Relaxed surfaces of YbGeGaRh (Pnma)

Miller indices refer to the conventional cell with roughly a = 6.5 Å, b = 4.1 Å, c = 10.2 Å. A slab's termination, or an adsorbate's site, needn't be the most stable one. Unless it was free, the lattice is the bulk crystal's, which may come from another functional.

A (001) slab (4 Ga, 4 Ge, 4 Rh and 4 Yb atoms), relaxed in RPBE:
16
Lattice="4.2971 0 0 0 6.7943 0 0 0 24.0852" pbc="T T F"
Yb 3.223 4.961 7.779
Ge 1.074 2.92 8.178
Ga 1.074 0.331 8.495
Rh 3.223 1.82 8.963
Rh 1.074 4.997 9.936
Ga 3.223 6.522 10.527
Ge 3.223 3.809 10.694
Yb 1.074 1.816 11.282
Yb 1.074 5.213 12.803
Ge 3.223 0.412 13.392
Ga 3.223 3.125 13.559
Rh 1.074 1.6 14.149
Rh 3.223 5.217 15.123
Ga 1.074 3.729 15.59
Ge 1.074 6.318 15.907
Yb 3.223 1.563 16.306

A (001) slab with H added as an adsorbate (8 Ga, 8 Ge, 1 H, 8 Rh and 8 Yb atoms), relaxed in RPBE with the first 18 atoms held:
33
Lattice="4.2971 6.7943 0 -4.2971 6.7943 0 0 0 24.0852" pbc="T T F"
Yb -1.074 4.961 6.529
Yb -1.074 11.755 6.529
Ge 1.074 2.92 6.928
Ge 1.074 9.715 6.928
Ga -3.223 7.126 7.245
Ga 1.074 7.126 7.245
Rh -1.074 1.82 7.713
Rh -1.074 8.614 7.713
Rh 1.074 4.997 8.686
Rh 1.074 11.792 8.686
Ga -1.074 6.522 9.277
Ga 3.223 6.522 9.277
Ge -1.074 3.809 9.444
Ge -1.074 10.604 9.444
Yb 1.074 1.816 10.032
Yb 1.074 8.61 10.032
Yb -3.223 5.213 11.553
Yb 1.074 5.213 11.553
Ge -1.068 7.217 12.14
Ge 3.217 7.217 12.14
Ga -1.089 3.127 12.355
Ga -1.059 9.921 12.355
Rh -3.223 8.424 12.806
Rh 1.074 8.38 12.968
Rh -1.051 5.251 13.882
Rh 3.199 5.251 13.882
Ga 1.074 3.767 14.334
Ga 1.074 10.522 14.367
Ge -3.223 6.328 14.58
Ge 1.074 6.367 14.733
Yb -0.958 1.622 15.113
Yb -1.19 8.416 15.113
H 1.074 2.804 15.847

A (001) slab with H added as an adsorbate (8 Ga, 8 Ge, 1 H, 8 Rh and 8 Yb atoms), relaxed in RPBE with the first 18 atoms held:
33
Lattice="4.2971 6.7943 0 -4.2971 6.7943 0 0 0 24.0852" pbc="T T F"
Yb -1.074 4.961 6.529
Yb -1.074 11.755 6.529
Ge 1.074 2.92 6.928
Ge 1.074 9.715 6.928
Ga -3.223 7.126 7.245
Ga 1.074 7.126 7.245
Rh -1.074 1.82 7.713
Rh -1.074 8.614 7.713
Rh 1.074 4.997 8.686
Rh 1.074 11.792 8.686
Ga -1.074 6.522 9.277
Ga 3.223 6.522 9.277
Ge -1.074 3.809 9.444
Ge -1.074 10.604 9.444
Yb 1.074 1.816 10.032
Yb 1.074 8.61 10.032
Yb -3.223 5.213 11.553
Yb 1.074 5.213 11.553
Ge 3.223 7.232 12.101
Ga -1.074 3.125 12.259
Ge -1.074 7.123 12.252
Ga -1.074 9.906 12.296
Rh -3.217 8.412 12.897
Rh 1.069 8.411 12.897
Rh 3.222 5.299 13.862
Rh -1.075 5.027 14.04
Ga 1.211 3.73 14.323
Ga 0.935 10.524 14.324
Ge -3.212 6.371 14.594
Ge 1.062 6.37 14.595
Yb 3.222 8.48 15.013
Yb -1.075 8.332 15.12
H -1.08 4.088 15.412
